Relaxed structures from a DFT study of F at the Σ3 (112)[1-10] symmetric tilt grain boundary in fcc Al

They can include metastable forms and reference structures, such as a clean host or a free molecule. Learned potentials proposed many of the starting structures, and made any amorphous part.

A periodic cell (255 Al and 1 F atoms), relaxed in r2SCAN:
256
Lattice="15.9786 0 0 0 15.9786 0 0 0 15.9786" pbc="T T T"
Al 0.012 0 0
Al 0.006 3.989 0
Al 13.99 5.992 -0.001
Al 13.945 14.021 0.009
F 11.088 0.897 0.896
Al 0.03 1.999 1.999
Al 4.008 1.993 1.994
Al 8.01 1.971 1.972
Al 2.007 3.992 1.993
Al 6.004 3.983 1.991
Al 10.012 3.973 1.974
Al 14.029 4.027 2.01
Al 0.017 6 1.997
Al 4.003 5.986 1.994
Al 7.998 5.983 1.992
Al 11.993 5.992 1.993
Al 2.005 7.988 1.993
Al 5.994 7.979 1.995
Al 9.989 7.978 1.995
Al 13.986 7.985 1.998
Al 0.004 9.986 1.994
Al 3.993 9.979 1.993
Al 7.987 9.976 1.995
Al 11.985 9.972 1.996
Al 1.995 11.984 1.99
Al 5.984 11.97 1.991
Al 9.981 11.959 2.002
Al 13.986 11.976 1.996
Al 7.953 13.937 2.008
Al 0.007 13.975 1.995
Al 3.995 13.979 1.992
Al 11.988 13.967 1.991
Al 2.01 15.975 1.993
Al 5.993 15.971 1.99
Al 13.999 15.976 1.992
Al 12.12 2.061 2.062
Al 9.919 15.848 2.059
Al 0.006 0 3.989
Al 2.007 1.993 3.993
Al 6.004 1.99 3.983
Al 10.012 1.974 3.973
Al 14.029 2.009 4.027
Al 0.024 4.002 4.002
Al 4.004 3.99 3.991
Al 8.01 3.976 3.977
Al 12.009 4.013 4.013
Al 2.009 5.99 3.991
Al 6.004 5.981 3.988
Al 9.995 5.982 3.988
Al 13.998 6.003 4.001
Al 0.005 7.991 3.995
Al 4 7.98 3.992
Al 7.995 7.98 3.993
Al 11.989 7.985 3.996
Al 1.998 9.983 3.994
Al 5.994 9.976 3.994
Al 9.992 9.975 3.996
Al 13.984 9.982 3.996
Al 0.002 11.979 3.995
Al 3.994 11.977 3.992
Al 7.98 11.96 4.005
Al 11.988 11.979 3.993
Al 9.973 13.935 4.029
Al 1.996 13.98 3.99
Al 5.984 13.968 3.998
Al 13.988 13.973 4
Al 4 15.972 3.989
Al 7.971 15.959 4.012
Al 11.994 15.974 3.988
Al 13.99 -0.001 5.992
Al 0.017 1.997 6
Al 4.003 1.994 5.986
Al 7.998 1.992 5.983
Al 11.993 1.993 5.992
Al 2.009 3.991 5.99
Al 6.004 3.988 5.981
Al 9.995 3.987 5.983
Al 13.998 4 6.003
Al 0.004 5.992 5.992
Al 4.001 5.987 5.987
Al 8 5.982 5.982
Al 11.99 5.997 5.997
Al 2.001 7.986 5.99
Al 5.998 7.982 5.988
Al 9.991 7.981 5.989
Al 13.986 7.989 5.994
Al -0.001 9.986 5.994
Al 3.997 9.982 5.992
Al 7.992 9.976 5.993
Al 11.988 9.979 5.994
Al 1.995 11.978 5.995
Al 5.996 11.973 5.995
Al 9.991 11.964 6.001
Al 13.982 11.978 5.991
Al 0.003 13.978 5.987
Al 3.995 13.977 5.994
Al 7.984 13.965 5.999
Al 11.99 13.973 5.994
Al 2.003 15.976 5.988
Al 5.989 15.974 5.992
Al 9.99 15.971 5.991
Al 2.005 1.992 7.988
Al 5.994 1.994 7.979
Al 9.989 1.994 7.979
Al 13.986 1.997 7.985
Al 0.005 3.994 7.991
Al 4 3.991 7.981
Al 7.995 3.992 7.981
Al 11.989 3.996 7.985
Al 2.001 5.99 7.987
Al 5.998 5.987 7.982
Al 9.991 5.988 7.981
Al 13.986 5.994 7.99
Al 0.002 7.989 7.99
Al 4 7.989 7.989
Al 7.996 7.983 7.984
Al 11.988 7.989 7.989
Al 1.995 9.982 7.992
Al 5.995 9.98 7.988
Al 9.991 9.98 7.99
Al 13.984 9.986 7.99
Al -0.002 11.979 7.989
Al 3.994 11.977 7.989
Al 7.991 11.975 7.99
Al 11.987 11.978 7.99
Al 1.997 13.978 7.991
Al 5.992 13.974 7.987
Al 9.99 13.973 7.989
Al 13.987 13.973 7.992
Al 0.005 15.975 7.99
Al 3.994 15.975 7.988
Al 7.989 15.973 7.984
Al 11.986 15.973 7.986
Al 0.004 1.993 9.986
Al 3.993 1.993 9.979
Al 7.987 1.994 9.976
Al 11.985 1.995 9.972
Al 1.998 3.993 9.983
Al 5.994 3.993 9.977
Al 9.992 3.996 9.975
Al 13.984 3.996 9.983
Al 0 5.994 9.987
Al 3.997 5.991 9.982
Al 7.992 5.993 9.976
Al 11.988 5.993 9.979
Al 1.995 7.991 9.983
Al 5.995 7.988 9.981
Al 9.991 7.989 9.981
Al 13.984 7.99 9.987
Al 3.995 9.983 9.984
Al 7.993 9.982 9.983
Al 11.986 9.988 9.989
Al 15.976 9.987 9.987
Al 1.994 11.984 9.988
Al 5.993 11.981 9.983
Al 9.989 11.977 9.984
Al 13.981 11.984 9.99
Al 3.992 13.979 9.984
Al 7.992 13.975 9.982
Al 11.986 13.976 9.982
Al 15.974 13.98 9.99
Al 1.995 15.975 9.988
Al 5.99 15.973 9.979
Al 9.987 15.972 9.975
Al 13.982 15.973 9.983
Al 1.995 1.989 11.985
Al 5.984 1.991 11.97
Al 9.981 2.002 11.959
Al 13.986 1.995 11.977
Al 0.002 3.995 11.98
Al 3.994 3.991 11.977
Al 7.98 4.004 11.961
Al 11.988 3.992 11.979
Al 1.995 5.995 11.979
Al 5.996 5.994 11.974
Al 9.991 6.001 11.964
Al 13.983 5.99 11.979
Al -0.002 7.989 11.98
Al 3.994 7.989 11.978
Al 7.991 7.99 11.975
Al 11.987 7.99 11.978
Al 1.994 9.988 11.984
Al 5.993 9.982 11.982
Al 9.989 9.984 11.977
Al 13.981 9.989 11.984
Al 3.991 11.981 11.981
Al 7.99 11.976 11.976
Al 11.986 11.992 11.992
Al 15.974 11.984 11.984
Al 1.992 13.983 11.987
Al 5.993 13.98 11.979
Al 9.989 13.973 11.975
Al 13.976 13.984 11.989
Al 3.994 15.975 11.983
Al 7.99 15.973 11.979
Al 11.983 15.976 11.976
Al 15.967 15.972 11.998
Al 7.954 2.007 13.937
Al 9.974 4.029 13.936
Al 13.945 0.009 14.022
Al 0.007 1.995 13.975
Al 3.996 1.992 13.979
Al 11.988 1.991 13.967
Al 1.996 3.99 13.981
Al 5.984 3.998 13.969
Al 13.988 4 13.974
Al 0.003 5.987 13.979
Al 3.995 5.994 13.977
Al 7.984 5.999 13.965
Al 11.99 5.993 13.973
Al 1.997 7.99 13.978
Al 5.992 7.987 13.974
Al 9.991 7.989 13.973
Al 13.987 7.992 13.974
Al 3.992 9.984 13.979
Al 7.992 9.982 13.976
Al 11.986 9.981 13.977
Al 15.974 9.99 13.981
Al 1.993 11.987 13.983
Al 5.993 11.979 13.981
Al 9.989 11.974 13.973
Al 13.976 11.989 13.984
Al 3.994 13.976 13.976
Al 7.978 13.974 13.974
Al 11.973 14.016 14.017
Al 15.975 13.988 13.988
Al 2.001 15.976 13.983
Al 5.989 15.974 13.978
Al 9.988 15.974 13.964
Al 9.919 2.059 15.849
Al 2.01 1.992 15.976
Al 5.993 1.99 15.971
Al 13.999 1.992 15.976
Al 4 3.989 15.972
Al 7.972 4.012 15.959
Al 11.994 3.988 15.974
Al 2.003 5.987 15.976
Al 5.989 5.991 15.974
Al 9.99 5.991 15.971
Al 0.005 7.99 15.976
Al 3.994 7.988 15.976
Al 7.989 7.984 15.974
Al 11.986 7.986 15.974
Al 1.995 9.988 15.975
Al 5.99 9.979 15.973
Al 9.987 9.975 15.973
Al 13.982 9.983 15.973
Al 3.994 11.982 15.976
Al 7.99 11.979 15.973
Al 11.983 11.976 15.976
Al 15.967 11.997 15.973
Al 2.001 13.982 15.976
Al 5.989 13.977 15.974
Al 9.988 13.963 15.974
Al 4.001 15.974 15.974
Al 7.988 15.971 15.972

A periodic cell (256 Al and 1 F atoms), relaxed in r2SCAN:
257
Lattice="15.9786 0 0 0 15.9786 0 0 0 15.9786" pbc="T T T"
Al 4.002 0.006 0.007
Al 7.987 0.001 0.001
Al 9.984 1.999 -0.001
Al 13.979 1.992 0.006
Al 0.005 3.998 0.007
Al 7.994 3.996 -0.001
Al 11.98 3.998 0.001
Al 6.01 6.009 0
Al 9.987 5.992 0
Al 13.979 5.995 0.001
Al 0.002 7.992 -0.002
Al 4 7.995 0
Al 7.994 7.994 0
Al 11.982 7.991 0
Al 1.999 9.985 0
Al 9.982 9.983 0
Al 3.997 11.979 -0.001
Al 7.989 11.983 -0.001
Al 1.99 13.977 0.005
Al 5.995 13.983 0
Al 9.983 13.98 0
F 0.999 1.001 1
Al 9.984 -0.001 1.999
Al 13.979 0.006 1.992
Al 4.003 1.991 1.992
Al 7.987 1.997 1.997
Al 11.971 2.001 2.001
Al 1.99 4 1.993
Al 5.996 3.994 1.998
Al 9.983 3.996 1.998
Al 13.923 4.049 2.016
Al 3.997 5.997 1.999
Al 7.989 5.994 1.999
Al 11.966 6.01 2.002
Al 15.975 6.003 2.001
Al 1.999 7.992 1.998
Al 5.994 7.991 2.001
Al 9.982 7.994 1.998
Al 13.979 7.992 2
Al 0.002 9.985 2
Al 4 9.982 1.999
Al 7.994 9.983 1.998
Al 11.982 9.986 1.998
Al 2.002 11.974 2.002
Al 6.01 11.968 1.999
Al 9.987 11.985 1.998
Al 13.979 11.982 1.997
Al 4.052 13.924 2.015
Al 0.005 13.98 1.991
Al 7.994 13.981 2
Al 11.981 13.979 1.997
Al 6.005 15.975 2.001
Al 15.822 2.152 2.152
Al 2.156 15.825 2.152
Al 0.005 0.007 3.997
Al 7.994 -0.002 3.996
Al 11.98 0.001 3.998
Al 1.99 1.993 4
Al 5.996 1.998 3.994
Al 9.983 1.998 3.997
Al 13.923 2.016 4.049
Al 3.989 3.991 3.991
Al 7.987 3.997 3.997
Al 11.961 4.007 4.008
Al 1.997 5.997 3.997
Al 5.989 5.992 3.994
Al 9.979 5.996 3.998
Al 13.966 6.015 4.011
Al 3.996 7.99 3.998
Al 7.989 7.989 3.996
Al 11.979 7.997 3.998
Al 15.977 7.994 4
Al 1.997 9.983 3.998
Al 5.996 9.981 3.999
Al 9.988 9.988 3.996
Al 13.977 9.985 4
Al 4.009 11.963 4.012
Al 7.995 11.979 3.998
Al 11.988 11.988 3.994
Al 15.976 11.982 3.998
Al 6.014 13.967 4.01
Al 9.989 13.981 3.996
Al 13.987 13.987 3.99
Al 15.96 4.051 4.051
Al 2.019 13.924 4.053
Al 4.052 15.962 4.052
Al 6.01 -0.001 6.009
Al 9.987 0 5.992
Al 13.979 0.001 5.995
Al 3.997 1.999 5.997
Al 7.989 1.999 5.994
Al 11.966 2.002 6.01
Al 15.975 2.001 6.003
Al 1.997 3.997 5.997
Al 5.989 3.994 5.992
Al 9.979 3.998 5.997
Al 13.966 4.01 6.015
Al 3.992 5.992 5.992
Al 7.988 5.994 5.995
Al 11.98 5.998 5.998
Al 15.974 6.012 6.013
Al 2 7.99 5.995
Al 5.991 7.989 5.994
Al 9.984 7.991 5.995
Al 13.978 7.997 5.998
Al 0 9.986 5.995
Al 3.998 9.981 5.997
Al 7.991 9.986 5.995
Al 11.984 9.991 5.996
Al 1.999 11.965 6.011
Al 5.993 11.977 5.999
Al 9.99 11.981 5.996
Al 13.981 11.986 5.99
Al 4.009 13.965 6.013
Al 7.995 13.979 5.998
Al 11.988 13.982 5.988
Al 15.976 13.978 5.995
Al 2.002 15.975 6.003
Al 4 -0.001 7.995
Al 7.994 0 7.994
Al 11.982 0 7.991
Al 1.999 1.998 7.992
Al 5.994 2.001 7.991
Al 9.982 1.998 7.994
Al 13.979 2 7.993
Al 3.996 3.998 7.991
Al 7.989 3.996 7.989
Al 11.979 3.998 7.997
Al 15.977 4 7.994
Al 2 5.995 7.991
Al 5.991 5.993 7.989
Al 9.984 5.994 7.991
Al 13.978 5.998 7.997
Al -0.001 7.993 7.993
Al 3.995 7.989 7.989
Al 7.988 7.991 7.992
Al 11.983 7.991 7.991
Al 1.998 9.983 7.993
Al 5.992 9.986 7.991
Al 9.987 9.985 7.992
Al 13.98 9.989 7.988
Al 0 11.982 7.991
Al 3.998 11.979 7.996
Al 7.991 11.982 7.99
Al 11.984 11.98 7.986
Al 1.997 13.978 7.994
Al 5.996 13.977 7.996
Al 9.988 13.981 7.989
Al 13.977 13.977 7.991
Al 0.002 15.977 7.992
Al 1.999 0 9.985
Al 9.982 0 9.983
Al 0.002 2 9.985
Al 4 1.998 9.982
Al 7.994 1.998 9.983
Al 11.982 1.998 9.986
Al 1.997 3.998 9.983
Al 5.996 3.999 9.981
Al 9.988 3.995 9.988
Al 13.977 4 9.986
Al 0 5.995 9.986
Al 3.998 5.997 9.981
Al 7.991 5.995 9.987
Al 11.984 5.996 9.991
Al 1.998 7.993 9.984
Al 5.992 7.99 9.986
Al 9.987 7.991 9.985
Al 13.98 7.988 9.989
Al -0.001 9.984 9.984
Al 3.995 9.987 9.988
Al 7.988 9.985 9.985
Al 11.983 9.986 9.986
Al 2 11.982 9.986
Al 5.991 11.983 9.988
Al 9.984 11.982 9.986
Al 13.978 11.979 9.98
Al 3.996 13.979 9.986
Al 7.989 13.98 9.988
Al 11.979 13.978 9.98
Al 15.977 13.976 9.983
Al 5.994 15.976 9.986
Al 13.979 15.977 9.984
Al 3.997 -0.001 11.98
Al 7.989 -0.001 11.983
Al 2.002 2.002 11.974
Al 6.01 1.998 11.968
Al 9.987 1.998 11.985
Al 13.979 1.997 11.982
Al 4.009 4.011 11.964
Al 7.995 3.997 11.979
Al 11.988 3.994 11.989
Al 15.976 3.998 11.982
Al 1.999 6.011 11.966
Al 5.993 5.999 11.978
Al 9.99 5.996 11.981
Al 13.981 5.99 11.986
Al 0 7.991 11.982
Al 3.998 7.995 11.98
Al 7.991 7.99 11.982
Al 11.984 7.986 11.98
Al 2 9.986 11.982
Al 5.991 9.987 11.983
Al 9.984 9.986 11.982
Al 13.978 9.98 11.979
Al 3.992 11.984 11.985
Al 7.988 11.982 11.982
Al 11.98 11.979 11.979
Al 15.974 11.964 11.964
Al 1.997 13.979 11.98
Al 5.989 13.982 11.985
Al 9.979 13.979 11.98
Al 13.966 13.966 11.962
Al 11.966 15.975 11.967
Al 15.975 15.975 11.974
Al 4.052 2.014 13.925
Al 2.019 4.053 13.924
Al 15.96 13.925 13.926
Al 13.923 15.96 13.928
Al 1.99 0.005 13.977
Al 5.995 0 13.983
Al 9.983 0 13.98
Al 0.005 1.991 13.979
Al 7.994 1.999 13.981
Al 11.98 1.997 13.979
Al 6.014 4.01 13.967
Al 9.989 3.996 13.981
Al 13.987 3.99 13.987
Al 4.009 6.013 13.965
Al 7.995 5.998 13.979
Al 11.988 5.988 13.982
Al 15.976 5.995 13.978
Al 1.997 7.994 13.979
Al 5.996 7.996 13.977
Al 9.988 7.989 13.981
Al 13.977 7.991 13.977
Al 3.996 9.986 13.979
Al 7.989 9.988 13.98
Al 11.979 9.979 13.979
Al 15.977 9.983 13.977
Al 1.997 11.98 13.98
Al 5.989 11.985 13.982
Al 9.979 11.98 13.979
Al 13.966 11.961 13.966
Al 3.989 13.985 13.986
Al 7.987 13.98 13.98
Al 11.961 13.969 13.969
Al 2.156 2.151 15.825
Al 15.822 15.825 15.825
Al 6.005 2.001 15.976
Al 4.052 4.052 15.962
Al 2.002 6.003 15.975
Al 5.994 9.986 15.976
Al 13.979 9.984 15.977
Al 11.966 11.967 15.975
Al 15.975 11.974 15.976
Al 13.923 13.927 15.96
Al 11.971 15.975 15.976

A periodic cell (128 Al and 1 F atoms), relaxed in r2SCAN with the first 16 atoms held:
129
Lattice="5.6493 6.9189 0 -5.6493 6.9189 0 0 0 26.7754" pbc="T T T"
Al -3.531 4.851 0.653
Al -0.706 4.851 0.653
Al 2.118 4.851 0.653
Al -0.706 11.77 0.653
Al -2.118 2.657 1.684
Al 0.706 2.657 1.684
Al -2.118 9.576 1.684
Al 0.706 9.576 1.684
Al -4.943 6.509 25.64
Al -2.118 6.509 25.64
Al 0.706 6.509 25.64
Al 3.531 6.509 25.64
Al -0.706 1.928 26.274
Al -3.531 8.847 26.274
Al -0.706 8.847 26.274
Al 2.118 8.847 26.274
Al -3.532 7.243 2.18
Al -0.709 7.244 2.177
Al 2.115 7.243 2.182
Al 4.94 7.243 2.179
Al -2.121 4.993 3.124
Al 0.701 4.992 3.124
Al 3.528 4.991 3.125
Al 0.705 11.913 3.125
Al -0.706 2.668 4.027
Al 2.115 2.668 4.026
Al -0.71 9.587 4.026
Al 2.117 9.589 4.026
Al -4.948 7.279 4.714
Al -2.126 7.277 4.713
Al 0.697 7.275 4.714
Al 3.525 7.278 4.716
Al -3.537 4.985 5.565
Al -0.718 4.983 5.563
Al 2.104 4.982 5.565
Al -0.714 11.906 5.563
Al -2.131 2.664 6.417
Al 0.691 2.663 6.415
Al -2.134 9.578 6.412
Al 0.692 9.58 6.413
Al -3.543 7.273 7.186
Al -0.731 7.271 7.184
Al 2.095 7.276 7.183
Al 4.931 7.277 7.184
Al -2.139 4.963 8.016
Al 0.679 4.968 7.999
Al 3.507 4.963 7.99
Al 0.688 11.887 7.999
Al -0.725 2.663 8.844
Al 2.094 2.654 8.831
Al -0.729 9.572 8.827
Al 2.093 9.581 8.841
Al -4.954 7.271 9.627
Al 0.66 7.272 9.624
Al 3.505 7.269 9.603
Al -2.148 7.255 9.657
Al -3.566 4.967 10.444
Al -0.734 4.966 10.447
Al 2.084 4.957 10.399
Al -0.736 11.875 10.399
Al -2.15 9.543 11.242
Al -2.147 2.654 11.273
Al 0.696 2.682 11.273
Al 0.662 9.596 11.27
Al 2.037 7.281 12.012
Al 4.955 7.277 12.01
Al -3.561 7.291 12.186
Al -0.745 7.292 12.184
Al 3.493 4.826 12.787
Al -2.154 4.966 12.87
Al 0.688 4.98 12.872
Al 0.648 11.895 12.871
Al 3.496 9.072 13.949
Al 0.675 2 14.023
Al -2.155 8.915 14.018
Al 0.666 8.926 14.02
F 3.495 7.232 14.319
Al -0.736 4.231 15.076
Al 2.082 4.225 15.066
Al -0.745 11.14 15.065
Al 2.075 11.147 15.075
Al -2.151 6.56 15.629
Al -4.957 6.549 15.717
Al 0.65 6.55 15.706
Al 3.495 6.466 15.952
Al -3.558 8.827 16.548
Al -0.749 8.828 16.549
Al -0.735 1.927 16.611
Al 2.076 8.845 16.61
Al -2.151 4.236 17.459
Al 0.676 4.221 17.463
Al -2.152 11.105 17.495
Al 0.668 11.143 17.461
Al -3.557 6.542 18.19
Al -0.742 6.54 18.19
Al 2.067 6.538 18.265
Al 4.935 6.537 18.263
Al 0.687 1.917 19.026
Al -2.143 8.814 19.024
Al 0.674 8.833 19.029
Al 3.505 8.843 19.05
Al -0.729 4.238 19.868
Al 2.097 4.225 19.883
Al -0.724 11.144 19.887
Al 2.098 11.157 19.872
Al -4.95 6.536 20.679
Al -2.135 6.534 20.669
Al 0.683 6.538 20.683
Al 3.516 6.534 20.698
Al -0.719 1.927 21.465
Al -3.544 8.842 21.465
Al -0.724 8.845 21.466
Al 2.102 8.845 21.466
Al -2.124 4.234 22.304
Al 0.699 4.232 22.302
Al -2.125 11.149 22.305
Al 0.704 11.152 22.302
Al -3.532 6.538 23.138
Al -0.71 6.536 23.138
Al 2.112 6.54 23.139
Al 4.943 6.54 23.138
Al 0.706 1.919 23.881
Al -2.121 8.835 23.884
Al 0.702 8.838 23.883
Al 3.528 8.84 23.882
Al -0.7 4.224 24.716
Al 2.121 4.226 24.714
Al -0.701 11.146 24.715
Al 2.119 11.143 24.715

A periodic cell (127 Al and 1 F atoms), relaxed in r2SCAN with the first 16 atoms held:
128
Lattice="5.6493 6.9189 0 -5.6493 6.9189 0 0 0 26.7754" pbc="T T T"
Al -3.531 4.851 0.653
Al -0.706 4.851 0.653
Al 2.118 4.851 0.653
Al -0.706 11.77 0.653
Al -2.118 2.657 1.684
Al 0.706 2.657 1.684
Al -2.118 9.576 1.684
Al 0.706 9.576 1.684
Al -4.943 6.509 25.64
Al -2.118 6.509 25.64
Al 0.706 6.509 25.64
Al 3.531 6.509 25.64
Al -0.706 1.928 26.274
Al -3.531 8.847 26.274
Al -0.706 8.847 26.274
Al 2.118 8.847 26.274
Al -3.532 7.241 2.199
Al -0.709 7.244 2.208
Al 2.116 7.245 2.213
Al 4.945 7.243 2.202
Al -2.127 4.988 3.14
Al 0.697 4.987 3.146
Al 3.525 4.992 3.142
Al 0.701 11.906 3.143
Al -0.708 2.663 4.046
Al 2.112 2.664 4.05
Al 2.108 9.581 4.045
Al -0.711 9.582 4.051
Al -4.95 7.273 4.753
Al -2.13 7.271 4.753
Al 0.691 7.271 4.761
Al 3.518 7.271 4.753
Al -3.545 4.976 5.597
Al -0.723 4.979 5.597
Al 2.1 4.979 5.591
Al -0.722 11.899 5.59
Al -2.138 2.664 6.438
Al -2.137 9.577 6.448
Al 0.696 2.656 6.459
Al 0.676 9.579 6.461
Al 2.09 7.272 7.218
Al 4.922 7.272 7.223
Al -3.556 7.274 7.255
Al -0.733 7.277 7.251
Al -2.154 4.98 8.043
Al 0.675 4.96 8.027
Al 3.502 4.964 8.019
Al 0.679 11.881 8.027
Al -0.745 2.648 8.865
Al 2.109 2.658 8.917
Al -0.763 9.573 8.918
Al 2.091 9.565 8.867
Al -4.977 7.257 9.729
Al 0.659 7.261 9.731
Al 3.492 7.268 9.696
Al -2.156 7.311 9.777
Al 2.079 4.967 10.432
Al -0.745 11.88 10.437
Al -3.553 4.946 10.464
Al -0.762 4.945 10.464
Al 0.66 2.632 11.293
Al 3.492 9.539 11.293
Al 0.677 9.559 11.293
Al -3.594 7.195 12.243
Al -0.727 7.192 12.248
Al 2.098 7.263 12.247
Al 4.878 7.264 12.251
F -2.162 9.958 12.493
Al 3.489 4.867 12.808
Al -2.161 4.832 12.882
Al 0.675 4.91 12.878
Al 0.655 11.828 12.882
Al 0.673 2.007 14.018
Al -2.161 8.859 13.988
Al 0.655 8.926 14.021
Al 3.49 8.948 14.036
Al -0.738 4.222 15.085
Al 2.088 4.25 15.087
Al 2.067 11.14 15.085
Al -0.762 11.166 15.088
Al -4.988 6.558 15.619
Al 0.669 6.563 15.611
Al 3.489 6.581 15.641
Al -2.159 6.533 15.659
Al -0.74 1.903 16.541
Al -3.563 8.817 16.521
Al -0.753 8.816 16.523
Al 2.068 8.824 16.541
Al -2.157 4.213 17.445
Al 0.674 4.215 17.448
Al 0.661 11.134 17.446
Al -2.158 11.136 17.452
Al -3.567 6.531 18.157
Al -0.738 6.532 18.157
Al 2.08 6.536 18.16
Al 4.91 6.532 18.16
Al 0.68 1.902 18.991
Al -2.149 8.818 18.994
Al 0.673 8.822 18.991
Al 3.501 8.824 18.991
Al -0.734 4.228 19.849
Al 2.092 4.223 19.85
Al -0.733 11.141 19.849
Al 2.091 11.142 19.848
Al -4.964 6.531 20.642
Al -2.142 6.531 20.64
Al 0.688 6.532 20.64
Al 3.512 6.534 20.642
Al -0.723 1.92 21.441
Al -3.551 8.839 21.441
Al -0.726 8.838 21.442
Al 2.098 8.84 21.44
Al -2.128 4.229 22.282
Al 0.695 4.228 22.285
Al -2.13 11.149 22.283
Al 0.697 11.15 22.284
Al -3.536 6.534 23.118
Al -0.716 6.535 23.118
Al 2.11 6.536 23.116
Al 4.936 6.537 23.116
Al 0.699 1.917 23.867
Al -2.126 8.834 23.869
Al 0.7 8.834 23.869
Al 3.524 8.837 23.868
Al -0.708 4.225 24.706
Al 2.119 4.226 24.705
Al -0.708 11.145 24.705
Al 2.121 11.144 24.704

A periodic cell (127 Al and 1 F atoms), relaxed in r2SCAN with the first 16 atoms held:
128
Lattice="5.6493 6.9189 0 -5.6493 6.9189 0 0 0 26.7754" pbc="T T T"
Al -3.531 4.851 0.653
Al -0.706 4.851 0.653
Al 2.118 4.851 0.653
Al -0.706 11.77 0.653
Al -2.118 2.657 1.684
Al 0.706 2.657 1.684
Al -2.118 9.576 1.684
Al 0.706 9.576 1.684
Al -4.943 6.509 25.64
Al -2.118 6.509 25.64
Al 0.706 6.509 25.64
Al 3.531 6.509 25.64
Al -0.706 1.928 26.274
Al -3.531 8.847 26.274
Al -0.706 8.847 26.274
Al 2.118 8.847 26.274
Al -3.534 7.241 2.207
Al -0.711 7.235 2.197
Al 2.112 7.238 2.204
Al 4.937 7.239 2.202
Al -2.127 4.977 3.14
Al 0.697 4.979 3.139
Al 3.522 4.981 3.137
Al 0.697 11.9 3.136
Al -0.718 2.642 4.04
Al 2.109 2.645 4.041
Al -0.715 9.565 4.041
Al 2.107 9.562 4.042
Al -4.961 7.25 4.746
Al 0.686 7.25 4.747
Al 3.507 7.249 4.747
Al -2.133 7.251 4.751
Al -3.556 4.954 5.592
Al -0.73 4.952 5.589
Al 2.093 4.95 5.591
Al -0.729 11.867 5.593
Al 0.675 2.621 6.435
Al -2.144 9.547 6.434
Al 0.674 9.542 6.438
Al 3.498 9.534 6.436
Al -3.566 7.238 7.226
Al -0.735 7.238 7.226
Al 2.077 7.233 7.238
Al 4.902 7.231 7.222
Al -2.164 4.916 8.025
Al 0.668 4.927 8.025
Al 3.493 4.924 8.024
Al 0.667 11.838 8.03
Al -0.768 2.617 8.855
Al 2.075 2.617 8.854
Al -0.749 9.524 8.876
Al 2.062 9.525 8.867
Al -5.014 7.217 9.682
Al -2.168 7.225 9.678
Al 0.633 7.205 9.738
Al 3.468 7.202 9.709
Al -0.753 4.905 10.448
Al -3.584 4.898 10.465
Al 2.074 4.91 10.47
Al -0.751 11.832 10.468
Al 0.617 2.603 11.267
Al -2.175 9.527 11.304
Al 0.613 9.476 11.33
Al 3.453 9.462 11.28
Al -3.616 7.321 12.15
Al 2.003 7.236 12.287
Al 4.886 7.244 12.261
Al -2.096 4.765 12.839
Al 0.677 4.84 12.852
Al 3.506 4.936 12.88
F -2.117 6.61 12.941
Al 0.689 11.816 12.853
Al 0.707 2.058 14.015
Al 3.521 8.948 14.028
Al 0.674 8.978 14.034
Al -2.121 9.135 14.067
Al -0.722 4.278 15.09
Al 2.094 4.305 15.102
Al -0.7 11.241 15.101
Al 2.116 11.189 15.068
Al -4.918 6.616 15.615
Al 0.684 6.624 15.581
Al 3.528 6.611 15.626
Al -2.121 6.59 15.83
Al -0.708 1.946 16.531
Al -3.539 8.878 16.543
Al -0.713 8.877 16.543
Al 2.105 8.87 16.536
Al -2.129 4.247 17.471
Al 0.694 4.272 17.458
Al -2.125 11.189 17.459
Al 0.707 11.184 17.456
Al -3.55 6.579 18.214
Al -0.694 6.58 18.204
Al 2.112 6.579 18.155
Al 4.938 6.581 18.164
Al 0.698 1.952 19.004
Al -2.124 8.872 19.004
Al 0.705 8.869 19.001
Al 3.525 8.855 18.998
Al -0.708 4.259 19.863
Al 2.118 4.267 19.857
Al -0.706 11.184 19.858
Al 2.117 11.178 19.866
Al 3.531 6.563 20.644
Al -4.945 6.564 20.662
Al -2.116 6.565 20.657
Al 0.715 6.565 20.657
Al -0.704 8.869 21.449
Al 2.121 8.866 21.447
Al -0.707 1.947 21.451
Al -3.529 8.867 21.451
Al -2.111 4.248 22.287
Al 0.715 4.251 22.291
Al -2.111 11.172 22.291
Al 0.714 11.17 22.291
Al -3.525 6.552 23.125
Al -0.7 6.552 23.126
Al 2.127 6.556 23.122
Al 4.95 6.553 23.124
Al 0.71 1.932 23.875
Al 0.711 8.849 23.872
Al -2.115 8.851 23.873
Al 3.537 8.851 23.875
Al -0.693 4.23 24.709
Al 2.128 4.234 24.71
Al -0.698 11.151 24.709
Al 2.13 11.15 24.708
